Relaxed crystal structures

BaSrSb3 (Pnna), relaxed in r2SCAN+rVV10:
{"group": "Pnna", "cell": {"a": 15.298, "b": 6.782, "c": 6.686}, "sites": [["Ba", "4c", 0.25, 0, 0.0343], ["Sr", "4d", 0.5, 0.25, 0.25], ["Sb", "4d", 0.0711, 0.25, 0.25], ["Sb", "8e", 0.156, 0.5404, 0.9492]]}

BaCaSb3 (Pnna), relaxed in r2SCAN+rVV10:
{"group": "Pnna", "cell": {"a": 15.105, "b": 6.593, "c": 6.582}, "sites": [["Ba", "4c", 0.25, 0, 0.0125], ["Ca", "4d", 0.4995, 0.25, 0.25], ["Sb", "4d", 0.0282, 0.25, 0.25], ["Sb", "8e", 0.1495, 0.5105, 0.9865]]}

BaSrAs3 (Pnna), relaxed in r2SCAN+rVV10:
{"group": "Pnna", "cell": {"a": 14.608, "b": 6.285, "c": 6.272}, "sites": [["Ba", "4c", 0.25, 0, 0.0014], ["Sr", "4d", 0.4992, 0.25, 0.25], ["As", "4d", 0.0602, 0.25, 0.25], ["As", "8e", 0.1592, 0.4946, 1.0094]]}
